Relaxed structures from a DFT study of Li on Al's site in AlN (P63mc)

They can include metastable forms and reference structures, such as a clean host or a free molecule. Learned potentials proposed many of the starting structures, and made any amorphous part.

A periodic cell (Al149LiN150, net moment 2 μB), relaxed in HSE06:
300
Lattice="15.5237 0 0 -7.7618 13.4439 0 0 0 14.9044" pbc="T T T"
Al 3.101 1.795 -0.001
Al 6.201 1.806 0
Al -1.55 4.483 -0.001
Al 1.552 4.477 -0.001
Al 4.654 4.48 0
Al 7.756 4.49 0
Al -0.001 7.158 0
Al 3.111 7.157 0
Al 6.213 7.162 0
Al 1.567 9.79 0.021
Al -1.552 9.86 -0.001
Al -6.207 12.55 -0.001
Al -3.116 12.554 0
Al -0.053 12.596 0.021
N 0.002 1.794 1.898
N 3.104 1.794 1.898
N 6.206 1.795 1.899
N 9.3 1.808 1.903
N 12.428 1.804 1.9
N -1.547 4.487 1.899
N 1.553 4.481 1.898
N 4.654 4.48 1.899
N 7.755 4.486 1.9
N 10.866 4.485 1.898
N -3.102 7.172 1.897
N 0.002 7.169 1.897
N 3.105 7.167 1.899
N 6.21 7.163 1.9
N 9.315 7.171 1.898
N 1.554 9.849 1.902
N 4.663 9.839 1.903
N -4.654 9.861 1.897
N -1.549 9.862 1.898
N 7.764 9.858 1.898
N -6.203 12.55 1.899
N -3.105 12.55 1.897
N -0.008 12.555 1.902
N 6.224 12.55 1.9
N 3.102 12.546 2.108
Al 1.552 0.898 2.483
Al 4.654 0.9 2.485
Al 7.759 0.91 2.492
Al 13.973 0.898 2.48
Al 10.865 0.959 2.473
Al 0.001 3.585 2.483
Al 3.103 3.585 2.485
Al 6.207 3.589 2.486
Al 9.309 3.599 2.483
Al 12.423 3.595 2.48
Al -1.553 6.274 2.485
Al 1.553 6.27 2.485
Al 4.658 6.271 2.486
Al 7.763 6.275 2.486
Al 10.867 6.276 2.482
Al -3.105 8.963 2.483
Al -0.006 8.953 2.489
Al 3.115 8.954 2.492
Al 6.218 8.952 2.483
Al 9.316 8.963 2.482
Al 1.501 11.622 2.501
Al 4.71 11.62 2.473
Al -4.657 11.652 2.485
Al -1.564 11.652 2.489
Al 7.772 11.651 2.48
N 1.553 0.897 4.382
N 4.656 0.897 4.382
N 7.759 0.898 4.387
N 10.865 0.902 4.378
N 13.972 0.897 4.38
N 0 3.586 4.382
N 3.104 3.585 4.383
N 6.208 3.586 4.383
N 9.313 3.589 4.382
N 12.419 3.589 4.38
N -1.552 6.276 4.382
N 1.552 6.273 4.382
N 4.657 6.273 4.383
N 7.763 6.275 4.384
N 10.868 6.276 4.381
N -3.103 8.964 4.381
N 0 8.963 4.384
N 3.104 8.96 4.387
N 6.212 8.96 4.382
N 9.316 8.963 4.381
N 1.546 11.648 4.389
N 4.66 11.648 4.378
N -4.656 11.652 4.382
N -1.553 11.653 4.384
N 7.765 11.651 4.38
Al 0 1.793 4.967
Al 3.103 1.793 4.969
Al 6.205 1.796 4.97
Al 9.311 1.799 4.968
Al 12.424 1.797 4.965
Al -1.552 4.482 4.968
Al 1.551 4.48 4.969
Al 4.656 4.481 4.97
Al 7.761 4.484 4.969
Al 10.867 4.484 4.967
Al -3.105 7.171 4.968
Al 0 7.167 4.97
Al 3.105 7.166 4.97
Al 6.211 7.169 4.969
Al 9.315 7.171 4.968
Al -4.657 9.859 4.968
Al -1.554 9.859 4.97
Al 1.553 9.851 4.977
Al 4.66 9.854 4.968
Al 7.764 9.859 4.967
Al -6.209 12.548 4.968
Al -3.108 12.55 4.97
Al -0.007 12.553 4.977
Al 3.108 12.55 4.961
Al 6.215 12.551 4.965
N -0.001 1.792 6.864
N 3.103 1.793 6.866
N 6.207 1.794 6.866
N 9.314 1.794 6.863
N 12.418 1.793 6.861
N -1.553 4.481 6.865
N 1.551 4.481 6.866
N 4.656 4.481 6.866
N 7.761 4.482 6.866
N 10.867 4.483 6.864
N -3.105 7.171 6.866
N 0 7.17 6.866
N 3.104 7.168 6.866
N 6.209 7.17 6.866
N 9.315 7.171 6.866
N -4.657 9.859 6.866
N -1.553 9.859 6.866
N 1.552 9.86 6.871
N 4.658 9.859 6.863
N 7.762 9.859 6.864
N -6.21 12.548 6.865
N -3.106 12.548 6.866
N 0 12.548 6.871
N 3.104 12.548 6.858
N 6.209 12.547 6.861
Al 1.55 0.896 7.453
Al 4.655 0.897 7.453
Al 7.761 0.901 7.45
Al 10.867 0.897 7.451
Al 13.97 0.896 7.451
Al -0.002 3.584 7.452
Al 3.103 3.585 7.453
Al 6.209 3.587 7.453
Al 9.315 3.587 7.452
Al 12.418 3.585 7.452
Al -1.554 6.273 7.453
Al 1.552 6.272 7.453
Al 4.658 6.273 7.453
Al 7.762 6.275 7.452
Al 10.866 6.274 7.453
Al -3.107 8.962 7.453
Al -0.003 8.961 7.452
Al 3.108 8.96 7.45
Al 6.211 8.963 7.452
Al 9.314 8.963 7.453
Al -4.659 11.652 7.453
Al -1.556 11.651 7.452
Al 1.556 11.654 7.455
Al 4.657 11.652 7.451
Al 7.761 11.651 7.452
N 1.55 0.896 9.349
N 4.655 0.897 9.35
N 7.76 0.9 9.344
N 10.865 0.895 9.347
N 13.969 0.895 9.346
N -0.002 3.584 9.349
N 3.103 3.585 9.35
N 6.208 3.586 9.349
N 9.314 3.586 9.347
N 12.417 3.584 9.348
N -1.554 6.273 9.35
N 1.552 6.273 9.35
N 4.657 6.273 9.349
N 7.762 6.274 9.349
N -0.003 8.961 9.348
N 3.107 8.959 9.344
N 6.21 8.963 9.347
N -4.659 11.651 9.35
N -1.556 11.651 9.348
N 4.655 11.652 9.347
N 7.76 11.651 9.348
N 10.866 6.274 9.35
N -3.106 8.963 9.351
N 9.313 8.963 9.35
N 1.554 11.653 9.357
Al -0.004 1.791 9.938
Al 3.102 1.792 9.936
Al 6.207 1.795 9.935
Al 9.315 1.794 9.937
Al 12.417 1.792 9.94
Al -1.555 4.479 9.937
Al 1.55 4.479 9.936
Al 4.656 4.481 9.936
Al 7.762 4.482 9.936
Al 10.866 4.48 9.938
Al -3.106 7.169 9.937
Al -0.001 7.167 9.935
Al 3.105 7.168 9.935
Al 6.209 7.171 9.936
Al 9.313 7.17 9.937
Al -4.659 9.859 9.937
Al -1.554 9.858 9.935
Al 1.554 9.851 9.922
Al 4.658 9.86 9.937
Al 7.76 9.86 9.938
Al -6.213 12.548 9.937
Al -3.109 12.549 9.935
Al 6.207 12.547 9.94
Al -0.006 12.554 9.922
Al 3.112 12.553 9.946
N -0.002 1.792 11.834
N 3.102 1.792 11.834
N 6.205 1.795 11.833
N 9.307 1.795 11.827
N 12.419 1.793 11.831
N -1.553 4.481 11.833
N 1.55 4.48 11.834
N 4.655 4.48 11.833
N 7.759 4.483 11.831
N 10.866 4.481 11.835
N -3.105 7.171 11.834
N -0.001 7.168 11.833
N 3.104 7.166 11.833
N 6.209 7.168 11.831
N 9.314 7.171 11.834
N 1.553 9.848 11.819
N -4.657 9.859 11.834
N -1.551 9.86 11.835
N 4.655 9.852 11.827
N 7.761 9.859 11.835
N -6.211 12.548 11.833
N -3.107 12.549 11.833
N 6.209 12.548 11.831
N -0.009 12.555 11.819
N 3.108 12.55 11.85
Al 1.55 11.651 12.343
Al 1.548 0.896 12.42
Al 4.654 0.899 12.419
Al 7.761 0.904 12.416
Al 13.965 0.893 12.425
Al -0.003 3.583 12.42
Al 3.103 3.584 12.419
Al 6.208 3.588 12.418
Al 9.312 3.585 12.425
Al 12.417 3.581 12.426
Al -1.554 6.271 12.418
Al 1.552 6.271 12.419
Al 4.659 6.272 12.418
Al 7.761 6.274 12.42
Al 10.866 6.273 12.421
Al -3.106 8.963 12.42
Al 0.001 8.96 12.412
Al 3.11 8.959 12.416
Al 6.208 8.961 12.425
Al 9.312 8.963 12.421
Al -4.661 11.652 12.418
Al -1.555 11.654 12.412
Al 7.757 11.653 12.426
Al 10.861 0.907 12.458
Al 4.663 11.642 12.458
N 1.354 11.537 14.243
N 1.553 0.898 14.319
N 4.655 0.899 14.319
N 7.751 0.912 14.317
N 13.971 0.897 14.321
N 10.849 1.007 14.311
N 0.001 3.585 14.319
N 3.104 3.585 14.317
N 6.205 3.591 14.317
N 9.298 3.61 14.32
N 12.429 3.602 14.321
N -1.551 6.277 14.317
N 1.553 6.271 14.319
N 4.659 6.268 14.317
N 7.763 6.275 14.317
N 10.868 6.278 14.319
N 3.112 8.947 14.317
N 6.222 8.937 14.32
N -3.101 8.965 14.319
N -0.002 8.955 14.315
N 9.318 8.963 14.319
N 4.743 11.582 14.311
N -4.654 11.652 14.317
N -1.56 11.654 14.315
N 7.781 11.652 14.321
Li 3.211 12.609 14.737
Al -0.005 1.79 14.902
Al 9.319 1.81 14.9
Al 12.405 1.792 14.897
Al 10.865 4.481 14.899
Al -3.105 7.17 14.903
Al 9.314 7.171 14.902
Al -4.657 9.859 14.903
Al 4.674 9.855 14.9
Al 7.76 9.859 14.899
Al 6.202 12.536 14.897

A periodic cell (Al149LiN150, charge -1, net moment 1 μB), relaxed in HSE06:
300
Lattice="15.5237 0 0 -7.7618 13.4439 0 0 0 14.9044" pbc="T T T"
Al -0.002 1.792 -0.001
Al 3.104 1.795 0
Al 6.211 1.792 -0.001
Al -1.548 4.485 0.001
Al 1.553 4.481 0
Al 4.655 4.481 0
Al 7.756 4.485 0.001
Al -0.001 7.165 0.001
Al 3.104 7.172 -0.001
Al 6.209 7.165 0.001
Al -6.205 12.55 0.001
Al -3.11 12.55 0.001
N 0.005 1.796 1.901
N 3.104 1.795 1.9
N 6.204 1.796 1.901
N 9.3 1.807 1.901
N 12.432 1.807 1.901
N -1.547 4.486 1.902
N 1.554 4.48 1.9
N 4.654 4.48 1.9
N 7.755 4.486 1.902
N 10.866 4.483 1.899
N -3.105 7.17 1.9
N -0.001 7.162 1.902
N 3.104 7.164 1.901
N 6.209 7.162 1.902
N 9.313 7.17 1.9
N 1.547 9.84 1.901
N 4.662 9.84 1.901
N -4.658 9.86 1.899
N -1.555 9.858 1.899
N 7.763 9.858 1.899
N -6.203 12.551 1.902
N -3.112 12.551 1.902
N -0.019 12.553 1.901
N 6.228 12.553 1.901
N 3.104 12.548 2.126
Al 1.553 0.898 2.484
Al 4.655 0.898 2.484
Al 7.758 0.898 2.478
Al 13.974 0.898 2.478
Al 10.866 0.956 2.463
Al 0.001 3.586 2.484
Al 3.104 3.585 2.485
Al 6.207 3.586 2.484
Al 9.308 3.593 2.479
Al 12.424 3.593 2.479
Al -1.553 6.274 2.485
Al 1.552 6.272 2.484
Al 4.656 6.272 2.484
Al 7.761 6.274 2.485
Al 10.866 6.274 2.481
Al -3.105 8.963 2.481
Al -0.004 8.954 2.479
Al 3.104 8.959 2.478
Al 6.213 8.954 2.479
Al 9.314 8.963 2.481
Al 1.5 11.622 2.463
Al 4.708 11.622 2.463
Al -4.658 11.652 2.485
Al -1.562 11.653 2.479
Al 7.77 11.653 2.479
N 1.553 0.897 4.384
N 4.655 0.897 4.384
N 7.758 0.898 4.381
N 10.866 0.904 4.374
N 13.974 0.898 4.381
N 0 3.586 4.384
N 3.104 3.585 4.384
N 6.208 3.586 4.384
N 9.313 3.589 4.381
N 12.419 3.589 4.381
N -1.554 6.275 4.385
N 1.551 6.273 4.384
N 4.657 6.273 4.384
N 7.762 6.275 4.385
N 10.866 6.275 4.382
N -3.107 8.962 4.382
N -0.004 8.96 4.381
N 3.104 8.96 4.381
N 6.212 8.96 4.381
N 9.315 8.962 4.382
N 1.545 11.648 4.374
N 4.663 11.648 4.374
N -4.658 11.65 4.384
N -1.557 11.65 4.381
N 7.765 11.65 4.381
Al 3.104 12.548 4.946
Al 0 1.793 4.967
Al 3.104 1.793 4.969
Al 6.208 1.793 4.967
Al 9.31 1.795 4.962
Al 12.422 1.795 4.962
Al -1.553 4.482 4.968
Al 1.552 4.481 4.969
Al 4.656 4.481 4.969
Al 7.761 4.482 4.968
Al 10.866 4.482 4.966
Al -3.106 7.171 4.968
Al -0.001 7.17 4.968
Al 3.104 7.169 4.967
Al 6.209 7.17 4.968
Al 9.314 7.171 4.968
Al -4.658 9.858 4.968
Al -1.554 9.859 4.966
Al 1.551 9.855 4.962
Al 4.657 9.855 4.962
Al 7.762 9.859 4.966
Al -6.209 12.548 4.968
Al -3.106 12.548 4.968
Al -0.005 12.549 4.962
Al 6.213 12.549 4.962
N 3.104 12.548 6.847
N 0 1.793 6.865
N 3.104 1.793 6.867
N 6.208 1.793 6.864
N 9.314 1.793 6.86
N 12.418 1.793 6.86
N -1.553 4.482 6.866
N 1.552 4.481 6.867
N 4.656 4.481 6.867
N 7.761 4.482 6.866
N 10.866 4.482 6.864
N -3.106 7.171 6.867
N -0.001 7.17 6.866
N 3.104 7.169 6.865
N 6.209 7.17 6.866
N 9.314 7.171 6.867
N -4.658 9.859 6.867
N -1.554 9.859 6.864
N 1.551 9.859 6.86
N 4.657 9.859 6.86
N 7.762 9.859 6.864
N -6.21 12.548 6.866
N -3.106 12.548 6.866
N -0.001 12.547 6.86
N 6.209 12.547 6.86
Al 7.762 0.896 7.45
Al 10.866 0.892 7.449
Al 13.969 0.896 7.45
Al 3.104 8.964 7.45
Al 1.555 11.654 7.449
Al 4.653 11.654 7.449
Al 1.551 0.896 7.453
Al 4.657 0.896 7.453
Al -0.001 3.585 7.453
Al 3.104 3.585 7.454
Al 6.209 3.585 7.453
Al 9.314 3.584 7.452
Al 12.417 3.584 7.452
Al -1.553 6.274 7.454
Al 1.552 6.275 7.453
Al 4.656 6.275 7.453
Al 7.761 6.274 7.454
Al 10.866 6.273 7.454
Al -3.105 8.963 7.454
Al 0 8.964 7.452
Al 6.208 8.964 7.452
Al 9.313 8.963 7.454
Al -4.658 11.652 7.454
Al -1.551 11.651 7.452
Al 7.759 11.651 7.452
N 1.552 0.897 9.349
N 4.657 0.897 9.349
N 7.761 0.896 9.343
N 10.866 0.893 9.343
N 13.971 0.896 9.343
N -0.001 3.585 9.349
N 6.209 3.585 9.349
N 9.314 3.585 9.347
N 12.418 3.585 9.347
N -1.553 6.274 9.35
N 1.552 6.274 9.349
N 4.656 6.274 9.349
N 7.761 6.274 9.35
N -0.001 8.964 9.347
N 3.104 8.963 9.343
N 6.209 8.964 9.347
N -4.658 11.652 9.35
N -1.552 11.651 9.347
N 1.555 11.653 9.343
N 4.653 11.653 9.343
N 7.76 11.651 9.347
N 3.104 3.585 9.351
N 10.866 6.273 9.352
N -3.105 8.963 9.352
N 9.313 8.963 9.352
Al -0.004 1.791 9.939
Al 3.104 1.792 9.938
Al 6.212 1.791 9.939
Al 9.316 1.789 9.94
Al 12.416 1.789 9.94
Al -1.555 4.48 9.939
Al 1.551 4.482 9.938
Al 4.657 4.482 9.938
Al 7.763 4.48 9.939
Al 10.866 4.478 9.941
Al -3.105 7.17 9.94
Al 0 7.173 9.939
Al 3.104 7.174 9.939
Al 6.208 7.173 9.939
Al 9.313 7.17 9.94
Al -4.658 9.859 9.94
Al -1.55 9.861 9.941
Al 1.554 9.863 9.94
Al 4.654 9.863 9.94
Al 7.758 9.861 9.941
Al -6.212 12.547 9.939
Al -3.103 12.547 9.939
Al 0.004 12.548 9.94
Al 6.204 12.548 9.94
Al 3.104 12.548 9.962
N 0.001 1.794 11.834
N 3.104 1.793 11.834
N 6.207 1.794 11.834
N 9.308 1.794 11.826
N 12.423 1.794 11.826
N -1.552 4.482 11.833
N 1.552 4.481 11.834
N 4.656 4.481 11.834
N 7.76 4.482 11.833
N 10.866 4.48 11.837
N -3.106 7.17 11.836
N -0.001 7.169 11.833
N 3.104 7.168 11.834
N 6.209 7.169 11.833
N 9.314 7.17 11.836
N -4.658 9.859 11.836
N -1.552 9.86 11.837
N 1.553 9.854 11.826
N 4.655 9.854 11.826
N 7.76 9.86 11.837
N -6.209 12.548 11.833
N -3.106 12.548 11.833
N -0.005 12.552 11.826
N 6.213 12.552 11.826
N 3.104 12.548 11.851
Al 1.55 0.896 12.422
Al 4.658 0.896 12.422
Al 7.766 0.894 12.425
Al 13.966 0.894 12.425
Al -0.002 3.584 12.422
Al 3.104 3.585 12.421
Al 6.21 3.584 12.422
Al 9.313 3.579 12.429
Al 12.419 3.579 12.429
Al -1.552 6.273 12.423
Al 1.552 6.275 12.422
Al 4.656 6.275 12.422
Al 7.76 6.273 12.423
Al 10.866 6.271 12.424
Al -3.103 8.964 12.424
Al 0.005 8.966 12.429
Al 3.104 8.968 12.425
Al 6.203 8.966 12.429
Al 9.311 8.964 12.424
Al -4.658 11.653 12.423
Al -1.548 11.655 12.429
Al 7.756 11.655 12.429
Al 10.866 0.9 12.468
Al 1.549 11.65 12.468
Al 4.659 11.65 12.468
N 1.556 0.9 14.32
N 4.652 0.9 14.32
N 7.752 0.902 14.32
N 13.98 0.902 14.32
N 10.866 1.018 14.309
N 0.005 3.587 14.32
N 3.104 3.585 14.319
N 6.204 3.587 14.32
N 9.297 3.606 14.323
N 12.435 3.606 14.323
N -1.552 6.273 14.32
N 1.553 6.269 14.32
N 4.655 6.269 14.32
N 7.76 6.273 14.32
N 10.866 6.276 14.321
N -0.011 8.938 14.323
N 6.219 8.938 14.323
N -3.107 8.962 14.321
N 3.104 8.952 14.32
N 9.315 8.962 14.321
N 1.446 11.591 14.309
N 4.762 11.591 14.309
N -4.658 11.653 14.32
N -1.579 11.655 14.323
N 7.788 11.655 14.323
Li 3.104 12.548 14.671
Al 9.326 1.79 14.892
Al 12.405 1.79 14.892
Al 10.866 4.474 14.898
Al -3.104 7.169 14.903
Al 9.312 7.169 14.903
Al -4.658 9.861 14.903
Al -1.547 9.863 14.898
Al 1.548 9.872 14.892
Al 4.66 9.872 14.892
Al 7.755 9.863 14.898
Al 0.008 12.538 14.892
Al 6.2 12.538 14.892

A periodic cell (Al149LiN150, charge -2), relaxed in HSE06:
300
Lattice="15.5237 0 0 -7.7618 13.4439 0 0 0 14.9044" pbc="T T T"
Al -0.008 1.789 0.001
Al 3.104 1.794 0.003
Al 6.216 1.789 0.001
Al -1.55 4.482 0.004
Al 1.553 4.481 0.003
Al 4.656 4.481 0.003
Al 7.759 4.482 0.004
Al -3.104 7.169 0.001
Al 0 7.168 0.004
Al 3.104 7.179 0.001
Al 6.208 7.168 0.004
Al 9.312 7.169 0.001
Al -4.658 9.861 0.001
Al -6.208 12.55 0.004
Al -3.107 12.55 0.004
Li 3.104 12.548 0.009
N 0.003 1.795 1.903
N 3.104 1.795 1.903
N 6.205 1.795 1.903
N 9.305 1.803 1.904
N 12.426 1.803 1.904
N -1.549 4.485 1.905
N 1.553 4.481 1.903
N 4.655 4.481 1.903
N 7.757 4.485 1.905
N 10.866 4.484 1.9
N -3.105 7.17 1.902
N -0.002 7.165 1.905
N 3.104 7.166 1.903
N 6.21 7.165 1.905
N 9.313 7.17 1.902
N 1.547 9.847 1.904
N 4.661 9.847 1.904
N -4.658 9.859 1.902
N -1.555 9.858 1.9
N 7.763 9.858 1.9
N -6.205 12.55 1.905
N -3.111 12.55 1.905
N -0.013 12.55 1.904
N 6.221 12.55 1.904
N 3.104 12.548 2.068
Al 1.55 0.897 2.485
Al 4.658 0.897 2.485
Al 7.769 0.892 2.477
Al 10.866 0.875 2.462
Al 13.963 0.892 2.477
Al -0.001 3.584 2.485
Al 3.104 3.585 2.486
Al 6.21 3.584 2.485
Al 9.313 3.58 2.479
Al 12.419 3.58 2.479
Al -1.552 6.274 2.486
Al 1.553 6.276 2.485
Al 4.656 6.276 2.485
Al 7.761 6.274 2.486
Al 10.866 6.272 2.482
Al -3.103 8.964 2.482
Al 0.004 8.966 2.479
Al 3.104 8.972 2.477
Al 6.204 8.966 2.479
Al 9.311 8.964 2.482
Al -4.658 11.653 2.486
Al -1.548 11.655 2.479
Al 1.57 11.663 2.462
Al 4.638 11.663 2.462
Al 7.757 11.655 2.479
N 1.554 0.897 4.385
N 4.654 0.897 4.385
N 7.758 0.899 4.383
N 10.866 0.928 4.393
N 13.974 0.899 4.383
N 0.001 3.587 4.385
N 3.104 3.585 4.386
N 6.207 3.587 4.385
N 9.31 3.595 4.383
N 12.421 3.595 4.383
N -1.554 6.275 4.386
N 1.551 6.272 4.385
N 4.657 6.272 4.385
N 7.762 6.275 4.386
N 10.866 6.277 4.383
N -3.107 8.962 4.383
N -0.007 8.956 4.383
N 3.104 8.959 4.383
N 6.215 8.956 4.383
N 9.316 8.962 4.383
N -1.562 11.65 4.383
N 1.524 11.636 4.393
N 4.684 11.636 4.393
N 7.771 11.65 4.383
N -4.658 11.65 4.386
Al 3.104 12.548 4.886
Al -0.003 1.792 4.966
Al 3.104 1.792 4.97
Al 6.211 1.792 4.966
Al 9.316 1.796 4.96
Al 12.416 1.796 4.96
Al -1.554 4.482 4.968
Al 1.551 4.482 4.97
Al 4.657 4.482 4.97
Al 7.762 4.482 4.968
Al 10.866 4.481 4.964
Al -3.106 7.171 4.969
Al -0.001 7.171 4.968
Al 3.104 7.173 4.966
Al 6.21 7.171 4.968
Al 9.314 7.171 4.969
Al -4.658 9.859 4.969
Al -1.552 9.86 4.964
Al 1.548 9.86 4.96
Al 4.66 9.86 4.96
Al 7.761 9.86 4.964
Al -6.21 12.547 4.968
Al -3.106 12.547 4.968
Al -0.002 12.545 4.96
Al 6.21 12.545 4.96
N 3.104 12.548 6.825
N 0.003 1.795 6.864
N 3.104 1.794 6.869
N 6.205 1.795 6.864
N 9.308 1.798 6.862
N 12.423 1.798 6.862
N -1.552 4.483 6.867
N 1.552 4.481 6.869
N 4.656 4.481 6.869
N 7.76 4.483 6.867
N 10.866 4.484 6.864
N -3.106 7.171 6.868
N -0.001 7.168 6.867
N 3.104 7.166 6.864
N 6.209 7.168 6.867
N 9.314 7.171 6.868
N -4.658 9.859 6.868
N -1.555 9.858 6.864
N 1.55 9.852 6.862
N 4.658 9.852 6.862
N 7.763 9.858 6.864
N -6.208 12.548 6.867
N -3.107 12.548 6.867
N -0.007 12.55 6.862
N 6.216 12.55 6.862
Al 7.762 0.896 7.446
Al 10.866 0.888 7.428
Al 13.97 0.896 7.446
Al 3.104 8.964 7.446
Al 1.559 11.656 7.428
Al 4.649 11.656 7.428
Al 1.551 0.896 7.454
Al 4.658 0.896 7.454
Al -0.001 3.585 7.454
Al 3.104 3.585 7.455
Al 6.21 3.585 7.454
Al 9.314 3.583 7.451
Al 12.418 3.583 7.451
Al -1.552 6.274 7.455
Al 1.552 6.275 7.454
Al 4.656 6.275 7.454
Al 7.761 6.274 7.455
Al 10.866 6.273 7.455
Al -3.104 8.964 7.455
Al 0.001 8.965 7.451
Al 6.207 8.965 7.451
Al 9.312 8.964 7.455
Al -4.658 11.652 7.455
Al -1.551 11.652 7.451
Al 7.759 11.652 7.451
N 7.759 0.898 9.339
N 10.866 0.895 9.327
N 13.973 0.898 9.339
N 9.314 3.587 9.346
N 12.418 3.587 9.346
N -0.003 8.962 9.346
N 3.104 8.96 9.339
N 6.211 8.962 9.346
N -1.555 11.65 9.346
N 1.553 11.653 9.327
N 4.655 11.653 9.327
N 7.763 11.65 9.346
N 1.552 0.897 9.35
N 4.656 0.897 9.35
N 0 3.586 9.35
N 3.104 3.585 9.352
N 6.209 3.586 9.35
N -1.553 6.274 9.352
N 1.552 6.274 9.35
N 4.657 6.274 9.35
N 7.761 6.274 9.352
N 10.866 6.274 9.353
N -3.105 8.963 9.353
N 9.313 8.963 9.353
N -4.658 11.652 9.352
Al -0.005 1.79 9.94
Al 3.104 1.791 9.94
Al 6.214 1.79 9.94
Al 9.318 1.786 9.933
Al 12.414 1.786 9.933
Al -1.556 4.479 9.941
Al 1.55 4.482 9.94
Al 4.658 4.482 9.94
Al 7.764 4.479 9.941
Al 10.866 4.477 9.942
Al -3.105 7.17 9.942
Al 0 7.174 9.941
Al 3.104 7.176 9.94
Al 6.208 7.174 9.941
Al 9.313 7.17 9.942
Al -4.658 9.86 9.942
Al -1.549 9.862 9.942
Al 1.555 9.866 9.933
Al 4.653 9.866 9.933
Al 7.757 9.862 9.942
Al -6.214 12.547 9.941
Al -3.102 12.547 9.941
Al 0.007 12.547 9.933
Al 3.104 12.548 9.943
Al 6.201 12.547 9.933
N 0.001 1.794 11.834
N 3.104 1.793 11.836
N 6.207 1.794 11.834
N 9.307 1.794 11.815
N 12.425 1.794 11.815
N -1.553 4.482 11.835
N 1.552 4.482 11.836
N 4.656 4.482 11.836
N 7.761 4.482 11.835
N 10.866 4.48 11.838
N -3.106 7.171 11.838
N -0.001 7.17 11.835
N 3.104 7.168 11.834
N 6.209 7.17 11.835
N 9.314 7.171 11.838
N -4.658 9.859 11.838
N -1.551 9.86 11.838
N 1.554 9.853 11.815
N 4.654 9.853 11.815
N 7.76 9.86 11.838
N -6.21 12.548 11.835
N -3.106 12.548 11.835
N 3.104 12.548 11.822
N -0.005 12.553 11.815
N 6.213 12.553 11.815
Al 1.549 0.896 12.425
Al 4.66 0.896 12.425
Al 7.771 0.891 12.424
Al 13.961 0.891 12.424
Al -0.003 3.583 12.425
Al 3.104 3.585 12.424
Al 6.211 3.583 12.425
Al 9.315 3.571 12.432
Al 12.417 3.571 12.432
Al -1.551 6.273 12.426
Al 1.552 6.277 12.425
Al 4.656 6.277 12.425
Al 7.759 6.273 12.426
Al 10.866 6.269 12.427
Al -3.101 8.965 12.427
Al 0.011 8.971 12.432
Al 3.104 8.974 12.424
Al 6.197 8.971 12.432
Al 9.309 8.965 12.427
Al -4.658 11.654 12.426
Al -1.54 11.658 12.432
Al 7.748 11.658 12.432
Al 10.866 0.889 12.467
Al 1.558 11.656 12.467
Al 4.65 11.656 12.467
N 1.556 0.901 14.322
N 4.652 0.901 14.322
N 7.753 0.902 14.318
N 13.979 0.902 14.318
N 10.866 1.027 14.286
N 0.005 3.587 14.322
N 3.104 3.585 14.321
N 6.203 3.587 14.322
N 9.296 3.606 14.324
N 12.436 3.606 14.324
N -1.551 6.273 14.322
N 1.553 6.269 14.322
N 4.655 6.269 14.322
N 7.759 6.273 14.322
N 10.866 6.275 14.323
N -0.01 8.937 14.324
N 6.218 8.937 14.324
N -3.106 8.962 14.323
N 3.104 8.953 14.318
N 9.315 8.962 14.323
N 1.439 11.587 14.286
N 4.769 11.587 14.286
N -4.658 11.654 14.322
N -1.58 11.657 14.324
N 7.788 11.657 14.324
Al 9.337 1.78 14.898
Al 12.395 1.78 14.898
Al 10.866 4.47 14.9
Al -1.542 9.865 14.9
Al 1.551 9.886 14.898
Al 4.657 9.886 14.898
Al 7.751 9.865 14.9
Al 0.023 12.534 14.898
Al 6.186 12.534 14.898
